Relaxed surfaces of Zr15VO32 (P1)

Miller indices refer to the conventional cell with roughly a = 5.3 Å, b = 10.4 Å, c = 10.8 Å, alpha = 99.6°, beta = 90.1°, gamma = 90.2°. A slab's termination, or an adsorbate's site, needn't be the most stable one. Unless it was free, the lattice is the bulk crystal's, which may come from another functional.

A (1-22) slab with H added as an adsorbate (1 H, 96 O, 3 V and 45 Zr atoms, net moment 4 μB), relaxed in r2SCAN+U with the first 48 atoms held:
145
Lattice="13.6443 0 0 -6.3585 13.0457 0 0 0 23.8144" pbc="T T F"
O 3.986 5.897 6.243
O 10.773 5.838 6.294
O 0.848 12.292 6.305
O -6.046 12.427 6.284
O 5.445 1.707 6.749
O 12.267 1.816 6.729
O 0.143 5.052 6.711
O 2.244 8.299 6.733
O -3.064 11.537 6.695
O 6.959 5.015 6.75
O 9.032 8.244 6.79
O 3.688 11.76 6.884
Zr 2.221 6.04 7.125
Zr -1.01 12.515 7.133
O 9.076 3.822 7.221
Zr 9.034 5.997 7.178
Zr 5.822 12.622 7.193
O 1.689 1.553 7.335
O 2.326 3.939 7.277
O -1.513 8.062 7.306
O 5.306 8.107 7.341
O -0.9 10.449 7.28
O 5.9 10.509 7.269
O 8.53 1.343 7.446
Zr 0.285 3.131 7.447
Zr -2.927 9.621 7.437
Zr 3.875 9.772 7.417
Zr 7.092 3.076 7.452
Zr 3.639 2.397 7.67
Zr 10.521 2.455 7.736
Zr -1.435 6.035 7.701
Zr 5.368 6.053 7.67
Zr 0.478 8.943 7.656
Zr 7.248 8.946 7.698
Zr -4.659 12.539 7.684
V 1.986 12.607 7.669
O 5.134 3.807 8.214
O 1.911 10.379 8.205
O -1.698 3.856 8.263
O -4.902 10.351 8.253
O 3.79 0.432 8.36
O 0.631 7.004 8.366
O 7.405 6.981 8.401
O 10.85 0.634 8.519
O 3.446 6.225 8.705
O 0.263 12.728 8.658
O 7.1 12.779 8.739
O 10.245 6.21 8.757
O 0.507 3.328 9.438
O 7.348 3.274 9.426
O -2.683 9.813 9.418
O 4.145 9.862 9.41
O 3.339 2.648 9.772
O 0.165 9.207 9.772
O 6.977 9.198 9.786
O 10.174 2.778 9.857
O -1.174 5.827 9.938
O 5.611 5.776 9.945
O 2.465 12.344 9.883
O -4.364 12.32 9.972
Zr 5.404 3.598 10.306
Zr -4.631 10.11 10.336
Zr 2.206 10.157 10.28
Zr -1.483 3.64 10.37
Zr 3.549 0.596 10.545
Zr 10.338 0.692 10.534
O 5.52 1.571 10.542
Zr 7.212 7.053 10.541
O 2.343 8.121 10.527
Zr 0.349 7.163 10.561
O 9.135 8.099 10.578
Zr 6.918 0.059 10.713
O 12.372 1.634 10.653
Zr 3.662 6.562 10.729
O -1.444 12.123 10.717
Zr 0.008 0.049 10.752
O 8.537 5.549 10.78
O 1.698 5.608 10.78
Zr -3.159 6.565 10.796
O 5.348 12.135 10.786
V 8.57 3.543 11.011
Zr 1.837 3.582 11.012
Zr -1.333 10.11 10.998
Zr 5.485 10.116 10.998
O 8.422 1.398 11.33
O 1.585 1.386 11.386
O -1.597 7.917 11.397
O 5.205 7.895 11.364
O 3.85 4.486 11.542
O 7.508 11.032 11.55
O 0.728 11.059 11.53
O 10.794 4.635 11.628
O -0.095 3.904 11.95
O 6.703 3.904 11.893
O -3.269 10.433 11.901
O 3.539 10.39 11.919
O 3.751 0.882 12.622
O 10.633 0.937 12.596
O 7.349 7.404 12.584
O 0.608 7.504 12.595
O 6.641 0.237 12.875
O 13.527 0.18 12.948
O 3.474 6.733 12.912
O 8.924 3.316 13.021
O 2.092 3.278 13.129
O 10.169 6.86 13.05
O 5.757 9.812 13.102
O -1.054 9.914 13.078
Zr 1.743 1.127 13.55
Zr 5.416 7.631 13.524
Zr 8.716 1.199 13.599
Zr 3.57 4.735 13.627
Zr 10.338 4.812 13.624
Zr 7.266 11.223 13.634
Zr 0.448 11.298 13.624
Zr -1.337 7.719 13.708
Zr 0.075 4.092 13.922
Zr 6.972 4.088 13.859
O 8.607 9.626 13.858
Zr -3.03 10.567 13.908
Zr 3.791 10.597 13.898
O 4.849 3.192 14.049
O -1.321 5.671 14.035
V 8.464 7.67 14.029
O 2.38 12.18 13.968
Zr 5.134 1.138 14.064
O 11.721 3.273 14.084
O 5.501 5.638 14.063
O 1.76 9.789 14.091
Zr 11.817 1.172 14.171
Zr 1.821 7.682 14.166
O -4.49 12.131 14.19
O 8.504 5.405 14.446
O 1.799 5.439 14.52
O 5.476 11.937 14.525
O 0.255 2.113 14.617
O 7.078 2.132 14.572
O 3.947 8.642 14.611
O -1.292 12.054 14.578
O -2.712 8.83 14.758
O 7.115 7.76 15.017
O 10.077 1.312 15.063
O 0.108 7.812 15.095
O 3.258 1.251 15.185
H 3.081 0.524 15.792

A (1-22) slab with H added as an adsorbate (1 H, 96 O, 3 V and 45 Zr atoms, net moment 4 μB), relaxed in r2SCAN+U with the first 48 atoms held:
145
Lattice="13.6443 0 0 -6.3585 13.0457 0 0 0 23.8144" pbc="T T F"
O 0.066 7.87 6.243
O 3.256 1.308 6.264
O 10.038 1.355 6.303
O 7.324 7.747 6.322
O 7.1 2.133 6.749
O 0.259 2.166 6.696
O 8.59 5.066 6.675
O 3.986 8.638 6.713
O -2.938 8.742 6.7
O 1.833 5.477 6.766
O 5.413 11.936 6.777
O -1.342 11.977 6.765
Zr 1.815 7.678 7.134
Zr 5.013 1.17 7.16
Zr 11.789 1.184 7.164
O -4.493 12.15 7.237
O 4.901 3.258 7.293
O 11.733 3.26 7.321
O -1.318 5.671 7.254
O 5.581 5.668 7.331
V 8.649 7.9 7.32
O 1.769 9.767 7.285
O 2.365 12.165 7.34
Zr 7.02 4.044 7.444
Zr 0.088 4.084 7.416
Zr -3.038 10.618 7.423
Zr 3.781 10.583 7.439
O 8.561 9.758 7.468
Zr -1.362 7.69 7.623
Zr 1.84 1.165 7.657
Zr 3.592 4.767 7.686
Zr 10.334 4.769 7.676
Zr 0.422 11.312 7.694
Zr 7.206 11.31 7.688
Zr 8.67 1.165 7.766
Zr 5.479 7.644 7.806
O 2.105 3.357 8.216
O 5.748 9.843 8.25
O 10.102 6.795 8.286
O -1.052 9.89 8.255
O 6.618 0.208 8.425
O 13.441 0.206 8.365
O 3.492 6.746 8.411
O 8.937 3.343 8.477
O 3.772 0.909 8.724
O 10.592 0.899 8.735
O 0.589 7.447 8.699
O 7.426 7.45 8.751
O -0.089 3.921 9.406
O -3.275 10.434 9.434
O 3.537 10.384 9.437
O 6.702 3.926 9.474
O 10.83 4.651 9.729
O 3.855 4.518 9.801
O 0.704 11.04 9.802
O 7.504 11.052 9.791
O 1.583 1.414 9.943
O -1.61 7.912 9.914
O 8.394 1.383 10.029
O 5.229 7.893 9.956
Zr 1.837 3.591 10.307
Zr -1.341 10.119 10.318
Zr 5.496 10.138 10.331
V 8.564 3.551 10.374
Zr 0.016 0.084 10.537
Zr -3.157 6.554 10.529
O 5.336 12.134 10.543
Zr 6.894 0.054 10.595
O 1.698 5.623 10.576
O 8.546 5.559 10.615
Zr 3.659 6.578 10.58
O -1.471 12.121 10.606
Zr 3.529 0.618 10.75
O 12.354 1.643 10.688
Zr 7.249 7.086 10.734
Zr 0.338 7.161 10.734
Zr 10.318 0.677 10.789
O 5.505 1.58 10.8
O 2.327 8.125 10.798
O 9.143 8.126 10.771
Zr 5.417 3.6 10.994
Zr -1.482 3.651 10.979
Zr -4.632 10.151 11.011
Zr 2.203 10.181 11.037
O -1.189 5.849 11.408
O 5.616 5.811 11.413
O -4.369 12.331 11.351
O 2.453 12.308 11.422
O 10.167 2.768 11.505
O 3.338 2.678 11.565
O 0.158 9.213 11.572
O 6.981 9.221 11.575
O 0.516 3.342 11.928
O 7.331 3.283 11.937
O -2.673 9.834 11.947
O 4.154 9.827 11.947
O 10.25 6.27 12.598
O 0.257 12.761 12.645
O 7.095 12.775 12.571
O 3.449 6.231 12.652
O 10.82 0.561 12.797
O 3.78 0.445 12.932
O 0.599 6.989 12.936
O 7.363 6.981 12.951
O -1.693 3.872 13.103
O 5.14 3.853 13.15
O -4.891 10.392 13.116
O 1.926 10.416 13.163
Zr 10.466 2.409 13.583
Zr 3.639 2.454 13.631
Zr -1.49 6.039 13.643
Zr 5.479 6.037 13.555
Zr 7.248 8.972 13.642
Zr 0.446 8.975 13.655
Zr -4.681 12.566 13.656
V 1.989 12.461 13.754
O 8.549 1.401 13.924
Zr 7.15 3.042 13.88
Zr 0.261 3.129 13.901
Zr -2.925 9.64 13.919
Zr 3.906 9.734 13.909
O 1.698 1.585 14
O -1.495 8.087 14.041
O 9.098 3.876 14.094
O 2.359 3.994 14.106
Zr 2.101 6.065 14.103
O 5.306 8.058 14.103
O -0.858 10.49 14.134
O 5.898 10.491 14.112
Zr -1.075 12.584 14.099
Zr 5.818 12.63 14.118
Zr 9.026 6.006 14.154
O 9.033 8.268 14.536
O 3.716 11.746 14.453
O 5.414 1.664 14.57
O 12.267 1.779 14.566
O 6.962 5.049 14.607
O 0.146 5.078 14.608
O 2.213 8.247 14.587
O -3.044 11.589 14.61
O 0.92 12.352 15.028
O 10.763 5.872 15.067
O -6.047 12.445 15.051
O 3.96 5.93 15.228
H 4.159 6.671 15.809

A (1-22) slab with H added as an adsorbate (1 H, 96 O, 3 V and 45 Zr atoms, net moment 4 μB), relaxed in r2SCAN+U with the first 48 atoms held:
145
Lattice="13.6443 0 0 -6.3585 13.0457 0 0 0 23.8144" pbc="T T F"
O 3.986 5.897 6.243
O 10.773 5.838 6.294
O 0.848 12.292 6.305
O -6.046 12.427 6.284
O 5.445 1.707 6.749
O 12.267 1.816 6.729
O 0.143 5.052 6.711
O 2.244 8.299 6.733
O -3.064 11.537 6.695
O 6.959 5.015 6.75
O 9.032 8.244 6.79
O 3.688 11.76 6.884
Zr 2.221 6.04 7.125
Zr -1.01 12.515 7.133
O 9.076 3.822 7.221
Zr 9.034 5.997 7.178
Zr 5.822 12.622 7.193
O 1.689 1.553 7.335
O 2.326 3.939 7.277
O -1.513 8.062 7.306
O 5.306 8.107 7.341
O -0.9 10.449 7.28
O 5.9 10.509 7.269
O 8.53 1.343 7.446
Zr 0.285 3.131 7.447
Zr -2.927 9.621 7.437
Zr 3.875 9.772 7.417
Zr 7.092 3.076 7.452
Zr 3.639 2.397 7.67
Zr 10.521 2.455 7.736
Zr -1.435 6.035 7.701
Zr 5.368 6.053 7.67
Zr 0.478 8.943 7.656
Zr 7.248 8.946 7.698
Zr -4.659 12.539 7.684
V 1.986 12.607 7.669
O 5.134 3.807 8.214
O 1.911 10.379 8.205
O -1.698 3.856 8.263
O -4.902 10.351 8.253
O 3.79 0.432 8.36
O 0.631 7.004 8.366
O 7.405 6.981 8.401
O 10.85 0.634 8.519
O 3.446 6.225 8.705
O 0.263 12.728 8.658
O 7.1 12.779 8.739
O 10.245 6.21 8.757
O 0.502 3.318 9.439
O 7.354 3.303 9.426
O -2.681 9.827 9.418
O 4.144 9.861 9.411
O 3.343 2.659 9.77
O 10.166 2.761 9.845
O 0.157 9.196 9.773
O 6.977 9.216 9.789
O 2.451 12.351 9.826
O -1.18 5.82 9.947
O 5.609 5.798 9.955
O -4.359 12.325 9.96
Zr 5.427 3.61 10.314
Zr -4.638 10.124 10.327
Zr 2.2 10.149 10.275
Zr -1.491 3.639 10.369
Zr 3.542 0.613 10.543
Zr 10.341 0.685 10.52
O 5.525 1.57 10.508
O 2.341 8.126 10.542
Zr 0.349 7.146 10.551
Zr 7.214 7.084 10.563
O 9.152 8.111 10.557
Zr 6.879 0.044 10.685
O 12.354 1.638 10.677
Zr 3.674 6.566 10.739
O -1.452 12.114 10.725
Zr 0.037 0.08 10.75
O 1.707 5.609 10.767
O 8.518 5.565 10.779
Zr -3.183 6.539 10.8
O 5.345 12.15 10.777
Zr 1.844 3.577 11.011
V 8.591 3.561 10.999
Zr -1.338 10.097 11.003
Zr 5.486 10.143 10.995
O 8.407 1.367 11.312
O 1.604 1.397 11.381
O -1.622 7.906 11.408
O 5.222 7.911 11.392
O 3.868 4.503 11.548
O 0.717 11.042 11.529
O 7.509 11.076 11.537
O 10.74 4.584 11.606
O 6.723 3.897 11.895
O -3.273 10.447 11.899
O 3.526 10.435 11.912
O -0.105 3.91 11.95
O 3.801 0.925 12.587
O 10.575 0.909 12.626
O 0.58 7.446 12.589
O 7.42 7.549 12.576
O 6.675 0.221 12.867
O 13.45 0.237 12.934
O 3.484 6.757 12.924
O 8.913 3.244 12.989
O 10.119 6.774 13.023
O 2.102 3.345 13.118
O -1.074 9.878 13.1
O 5.745 9.891 13.104
Zr 8.569 1.165 13.465
Zr 5.504 7.661 13.536
Zr 3.596 4.772 13.628
Zr 0.431 11.295 13.619
Zr 7.225 11.318 13.621
Zr 1.886 1.184 13.663
Zr 10.301 4.746 13.654
Zr -1.387 7.677 13.664
Zr 0.089 4.103 13.915
Zr 6.99 4.058 13.891
O 8.566 9.785 13.86
Zr -3.041 10.625 13.882
Zr 3.775 10.594 13.894
O -1.344 5.643 14.036
O 5.566 5.692 14.032
V 8.645 7.911 14.003
O 1.767 9.774 14.043
Zr 11.906 1.169 14.073
O 11.679 3.216 14.078
O 4.903 3.271 14.083
O -4.489 12.174 14.072
O 2.357 12.199 14.096
Zr 5.022 1.173 14.16
Zr 1.788 7.67 14.152
O 1.794 5.468 14.532
O -1.32 12.006 14.535
O 0.249 2.149 14.6
O 7.081 2.086 14.592
O 8.571 5.13 14.624
O -2.97 8.727 14.587
O 3.995 8.672 14.612
O 5.451 12.022 14.57
O 7.328 7.776 15.016
O 3.271 1.313 15.069
O 0.047 7.845 15.054
O 10.055 1.307 15.174
H 9.826 0.593 15.778

A (1-22) slab with H added as an adsorbate (1 H, 96 O, 3 V and 45 Zr atoms, net moment 4 μB), relaxed in r2SCAN+U with the first 48 atoms held:
145
Lattice="13.6443 0 0 -6.3585 13.0457 0 0 0 23.8144" pbc="T T F"
O 3.986 5.897 6.243
O 10.773 5.838 6.294
O 0.848 12.292 6.305
O -6.046 12.427 6.284
O 5.445 1.707 6.749
O 12.267 1.816 6.729
O 0.143 5.052 6.711
O 2.244 8.299 6.733
O -3.064 11.537 6.695
O 6.959 5.015 6.75
O 9.032 8.244 6.79
O 3.688 11.76 6.884
Zr 2.221 6.04 7.125
Zr -1.01 12.515 7.133
O 9.076 3.822 7.221
Zr 9.034 5.997 7.178
Zr 5.822 12.622 7.193
O 1.689 1.553 7.335
O 2.326 3.939 7.277
O -1.513 8.062 7.306
O 5.306 8.107 7.341
O -0.9 10.449 7.28
O 5.9 10.509 7.269
O 8.53 1.343 7.446
Zr 0.285 3.131 7.447
Zr -2.927 9.621 7.437
Zr 3.875 9.772 7.417
Zr 7.092 3.076 7.452
Zr 3.639 2.397 7.67
Zr 10.521 2.455 7.736
Zr -1.435 6.035 7.701
Zr 5.368 6.053 7.67
Zr 0.478 8.943 7.656
Zr 7.248 8.946 7.698
Zr -4.659 12.539 7.684
V 1.986 12.607 7.669
O 5.134 3.807 8.214
O 1.911 10.379 8.205
O -1.698 3.856 8.263
O -4.902 10.351 8.253
O 3.79 0.432 8.36
O 0.631 7.004 8.366
O 7.405 6.981 8.401
O 10.85 0.634 8.519
O 3.446 6.225 8.705
O 0.263 12.728 8.658
O 7.1 12.779 8.739
O 10.245 6.21 8.757
O 0.51 3.327 9.432
O 7.344 3.294 9.427
O -2.696 9.793 9.424
O 4.148 9.867 9.405
O 3.346 2.662 9.764
O 0.151 9.193 9.771
O 6.993 9.204 9.801
O 2.454 12.354 9.837
O 10.164 2.778 9.851
O -1.178 5.824 9.935
O 5.619 5.794 9.962
O -4.361 12.317 9.968
Zr 5.402 3.604 10.298
Zr -4.644 10.129 10.327
Zr 2.201 10.155 10.273
Zr -1.469 3.628 10.362
Zr 3.543 0.607 10.542
Zr 10.327 0.699 10.522
O 5.518 1.571 10.515
Zr 0.349 7.15 10.548
O 2.341 8.126 10.525
O 12.361 1.638 10.645
Zr 7.232 7.085 10.628
Zr 6.9 0.064 10.715
O 1.703 5.61 10.749
Zr 3.656 6.551 10.7
O 9.142 8.106 10.661
O -1.454 12.108 10.709
Zr 0.034 0.085 10.77
O 8.529 5.558 10.802
Zr -3.174 6.525 10.792
O 5.342 12.153 10.775
V 8.559 3.532 11.001
Zr 1.845 3.573 11.01
Zr -1.335 10.109 10.993
Zr 5.485 10.164 10.981
O 8.41 1.397 11.321
O 5.211 7.906 11.345
O 1.602 1.411 11.372
O -1.621 7.889 11.415
O 3.856 4.505 11.54
O 0.726 11.044 11.514
O 7.504 11.062 11.54
O 10.797 4.592 11.623
O -0.084 3.91 11.94
O 6.693 3.896 11.887
O 3.534 10.411 11.907
O -3.283 10.461 11.902
O 3.784 0.889 12.581
O 10.603 0.915 12.59
O 0.604 7.457 12.59
O 7.362 7.491 12.738
O 6.644 0.2 12.868
O 13.459 0.231 12.937
O 3.476 6.757 12.882
O 8.884 3.323 13.004
O 2.106 3.351 13.122
O 10.15 6.71 13.062
O 5.739 9.847 13.093
O -1.053 9.893 13.068
Zr 5.372 7.658 13.413
Zr 8.685 1.173 13.592
Zr 10.393 4.686 13.631
Zr 3.585 4.78 13.629
Zr -1.336 7.672 13.645
Zr 0.435 11.299 13.601
Zr 7.217 11.319 13.619
Zr 1.861 1.184 13.671
Zr 6.887 3.994 13.863
Zr 0.127 4.082 13.916
Zr 3.775 10.602 13.894
Zr -3.031 10.686 13.87
O 11.752 3.243 14.024
O 4.888 3.26 14.012
O -1.3 5.643 14.034
V 8.901 7.963 14.003
O 8.546 9.814 13.96
O 2.368 12.168 14.005
Zr 5.015 1.13 14.146
O 5.545 5.712 14.105
O 1.767 9.774 14.054
O -4.487 12.19 14.072
Zr 11.805 1.149 14.158
Zr 1.804 7.689 14.17
O 1.832 5.484 14.545
O -2.917 8.759 14.504
O -1.344 11.995 14.538
O 5.433 11.965 14.546
O 7.031 2.083 14.575
O 0.269 2.158 14.639
O 3.968 8.64 14.609
O 8.591 4.918 14.86
O 10.052 1.339 15.039
O 3.273 1.318 15.061
O 0.063 7.857 15.059
H 8.437 5.781 15.311
O 8.256 7.43 15.382

A (1-22) slab (96 O, 3 V and 45 Zr atoms, net moment 3 μB), relaxed in r2SCAN+U with the first 48 atoms held:
144
Lattice="13.6443 0 0 -6.3585 13.0457 0 0 0 23.8144" pbc="T T F"
O 3.986 5.897 6.243
O 10.773 5.838 6.294
O 0.848 12.292 6.305
O -6.046 12.427 6.284
O 5.445 1.707 6.749
O 12.267 1.816 6.729
O 0.143 5.052 6.711
O 2.244 8.299 6.733
O -3.064 11.537 6.695
O 6.959 5.015 6.75
O 9.032 8.244 6.79
O 3.688 11.76 6.884
Zr 2.221 6.04 7.125
Zr -1.01 12.515 7.133
O 9.076 3.822 7.221
Zr 9.034 5.997 7.178
Zr 5.822 12.622 7.193
O 1.689 1.553 7.335
O 2.326 3.939 7.277
O -1.513 8.062 7.306
O 5.306 8.107 7.341
O -0.9 10.449 7.28
O 5.9 10.509 7.269
O 8.53 1.343 7.446
Zr 0.285 3.131 7.447
Zr -2.927 9.621 7.437
Zr 3.875 9.772 7.417
Zr 7.092 3.076 7.452
Zr 3.639 2.397 7.67
Zr 10.521 2.455 7.736
Zr -1.435 6.035 7.701
Zr 5.368 6.053 7.67
Zr 0.478 8.943 7.656
Zr 7.248 8.946 7.698
Zr -4.659 12.539 7.684
V 1.986 12.607 7.669
O 5.134 3.807 8.214
O 1.911 10.379 8.205
O -1.698 3.856 8.263
O -4.902 10.351 8.253
O 3.79 0.432 8.36
O 0.631 7.004 8.366
O 7.405 6.981 8.401
O 10.85 0.634 8.519
O 3.446 6.225 8.705
O 0.263 12.728 8.658
O 7.1 12.779 8.739
O 10.245 6.21 8.757
O 0.505 3.33 9.435
O 7.344 3.298 9.419
O -2.696 9.787 9.423
O 4.151 9.854 9.406
O 3.341 2.659 9.768
O 10.166 2.782 9.849
O 0.156 9.19 9.772
O 6.989 9.203 9.793
O 2.46 12.339 9.827
O -1.175 5.83 9.926
O 5.621 5.798 9.943
O -4.362 12.319 9.966
Zr 5.422 3.602 10.318
Zr -4.639 10.137 10.328
Zr 2.202 10.154 10.271
Zr -1.486 3.642 10.375
Zr 3.542 0.611 10.543
Zr 10.325 0.698 10.52
O 5.519 1.57 10.514
O 2.346 8.121 10.529
O 12.358 1.642 10.647
Zr 0.352 7.146 10.552
Zr 7.23 7.08 10.577
Zr 6.9 0.059 10.709
Zr 3.658 6.546 10.7
O 9.13 8.113 10.666
O -1.455 12.107 10.706
Zr 0.029 0.091 10.767
O 1.706 5.609 10.751
O 8.519 5.575 10.81
Zr -3.166 6.528 10.787
O 5.341 12.146 10.771
V 8.562 3.531 10.987
Zr 1.841 3.568 11.014
Zr -1.331 10.111 10.989
Zr 5.487 10.163 10.982
O 8.407 1.377 11.288
O 1.597 1.406 11.376
O -1.625 7.886 11.418
O 5.256 7.878 11.362
O 3.861 4.508 11.543
O 0.732 11.047 11.511
O 7.502 11.059 11.539
O 10.793 4.635 11.627
O -0.092 3.911 11.945
O 6.705 3.912 11.891
O 3.541 10.396 11.907
O -3.274 10.473 11.899
O 3.786 0.906 12.581
O 10.607 0.906 12.582
O 0.598 7.453 12.595
O 7.426 7.513 12.802
O 6.643 0.206 12.871
O 13.455 0.221 12.938
O 8.915 3.259 12.922
O 3.464 6.769 12.878
O 2.104 3.346 13.124
O 10.099 6.768 13.083
O 5.748 9.834 13.095
O -1.041 9.895 13.057
Zr 5.328 7.653 13.436
Zr 8.678 1.175 13.577
Zr 3.595 4.764 13.632
Zr 0.439 11.302 13.6
Zr 7.202 11.33 13.616
Zr 1.862 1.18 13.68
Zr 10.305 4.687 13.695
Zr -1.334 7.67 13.654
Zr 6.998 4.036 13.904
Zr 0.094 4.09 13.919
V 8.852 7.968 13.899
O 8.533 9.747 13.895
Zr 3.768 10.604 13.893
Zr -2.99 10.699 13.866
O -1.325 5.66 14.033
O 2.373 12.159 13.988
Zr 5.028 1.177 14.14
O 4.885 3.277 14.078
O 11.729 3.25 14.068
O 5.551 5.738 14.074
O 1.769 9.77 14.054
O -4.503 12.152 14.089
Zr 11.792 1.173 14.157
Zr 1.797 7.678 14.177
O 1.831 5.487 14.542
O -2.922 8.78 14.479
O -1.346 11.987 14.526
O 5.434 11.951 14.541
O 7.056 2.092 14.571
O 0.264 2.155 14.625
O 3.96 8.632 14.624
O 8.613 4.897 14.74
O 10.041 1.322 15.033
O 3.273 1.294 15.06
O 0.058 7.865 15.066
O 8.343 7.522 15.316

A (1-22) slab with H2O added as an adsorbate (2 H, 97 O, 3 V and 45 Zr atoms, net moment 3 μB), relaxed in r2SCAN+U with the first 48 atoms held:
147
Lattice="13.6443 0 0 -6.3585 13.0457 0 0 0 23.8144" pbc="T T F"
O 3.986 5.897 6.243
O 10.773 5.838 6.294
O 0.848 12.292 6.305
O -6.046 12.427 6.284
O 5.445 1.707 6.749
O 12.267 1.816 6.729
O 0.143 5.052 6.711
O 2.244 8.299 6.733
O -3.064 11.537 6.695
O 6.959 5.015 6.75
O 9.032 8.244 6.79
O 3.688 11.76 6.884
Zr 2.221 6.04 7.125
Zr -1.01 12.515 7.133
O 9.076 3.822 7.221
Zr 9.034 5.997 7.178
Zr 5.822 12.622 7.193
O 1.689 1.553 7.335
O 2.326 3.939 7.277
O -1.513 8.062 7.306
O 5.306 8.107 7.341
O -0.9 10.449 7.28
O 5.9 10.509 7.269
O 8.53 1.343 7.446
Zr 0.285 3.131 7.447
Zr -2.927 9.621 7.437
Zr 3.875 9.772 7.417
Zr 7.092 3.076 7.452
Zr 3.639 2.397 7.67
Zr 10.521 2.455 7.736
Zr -1.435 6.035 7.701
Zr 5.368 6.053 7.67
Zr 0.478 8.943 7.656
Zr 7.248 8.946 7.698
Zr -4.659 12.539 7.684
V 1.986 12.607 7.669
O 5.134 3.807 8.214
O 1.911 10.379 8.205
O -1.698 3.856 8.263
O -4.902 10.351 8.253
O 3.79 0.432 8.36
O 0.631 7.004 8.366
O 7.405 6.981 8.401
O 10.85 0.634 8.519
O 3.446 6.225 8.705
O 0.263 12.728 8.658
O 7.1 12.779 8.739
O 10.245 6.21 8.757
O 7.333 3.244 9.421
O 0.528 3.351 9.433
O -2.671 9.789 9.435
O 4.134 9.869 9.401
O 3.342 2.66 9.765
O 0.156 9.213 9.788
O 6.965 9.175 9.789
O 10.131 2.818 9.871
O -1.144 5.881 9.917
O 2.449 12.338 9.931
O 5.632 5.761 9.956
O -4.361 12.306 9.972
Zr 5.351 3.575 10.292
Zr -4.623 10.094 10.332
Zr 2.172 10.169 10.289
Zr -1.454 3.641 10.366
Zr 10.32 0.722 10.53
O 5.51 1.563 10.494
Zr 7.16 7.125 10.542
O 2.36 8.122 10.507
Zr 3.541 0.59 10.559
O 12.368 1.647 10.604
Zr 0.388 7.182 10.564
O 9.111 8.037 10.552
Zr 6.896 0.05 10.738
O 8.553 5.323 10.72
Zr 3.667 6.562 10.73
O -1.458 12.103 10.702
Zr 0.032 0.078 10.767
O 1.719 5.619 10.803
Zr -3.062 6.588 10.808
O 5.318 12.161 10.792
Zr 1.849 3.566 11.033
V 8.447 3.603 10.951
Zr 5.454 10.16 10.967
Zr -1.348 10.131 11.092
O 8.388 1.455 11.284
O 5.246 7.892 11.341
O 1.62 1.391 11.387
O 3.871 4.483 11.549
O -1.563 7.939 11.471
O 7.482 11.046 11.498
O 10.945 4.682 11.61
O 0.69 11.02 11.569
O 6.72 3.811 11.86
O -3.302 10.384 11.891
O 3.524 10.356 11.909
O -0.055 3.888 11.952
O 3.827 0.848 12.605
O 10.638 1.017 12.558
O 7.403 7.272 12.559
O 0.649 7.562 12.613
O 6.643 0.261 12.833
O 13.441 0.208 12.913
O 8.963 3.378 12.887
O 3.507 6.748 12.903
O 10.106 6.73 12.872
O 2.138 3.303 13.148
O 5.736 9.814 13.067
O -1.18 10.056 13.304
Zr 5.476 7.634 13.515
Zr 8.735 1.233 13.565
Zr 3.605 4.754 13.64
Zr 10.385 4.792 13.588
Zr 7.175 11.285 13.581
Zr 1.921 1.103 13.68
Zr -1.293 7.693 13.744
Zr 0.536 11.365 13.713
O 8.451 9.591 13.778
Zr 0.142 4.063 13.927
Zr 7.033 4.13 13.862
Zr 3.811 10.585 13.891
O 2.458 12.211 13.868
O -1.28 5.69 14.023
O 5.551 5.663 14.03
V 8.579 7.641 14.033
Zr -3.303 10.357 13.96
Zr 11.849 1.207 14.134
O 4.925 3.27 14.109
O 11.781 3.283 14.056
O -4.589 12.064 14.074
Zr 5.154 1.211 14.153
Zr 1.87 7.699 14.183
O 1.81 9.812 14.166
O 8.595 5.352 14.499
O 1.838 5.479 14.533
O 5.427 11.943 14.513
O 0.303 2.116 14.618
O 7.173 2.224 14.553
O -3.09 8.45 14.601
O 3.984 8.615 14.612
O 10.088 1.359 15.017
O 7.205 7.699 14.99
O -0.571 12.408 15.048
O 3.337 1.129 15.065
O 0.118 7.856 15.105
H -1.591 11.784 15.564
O -2.589 11.322 15.769
H -3.112 12.123 15.929
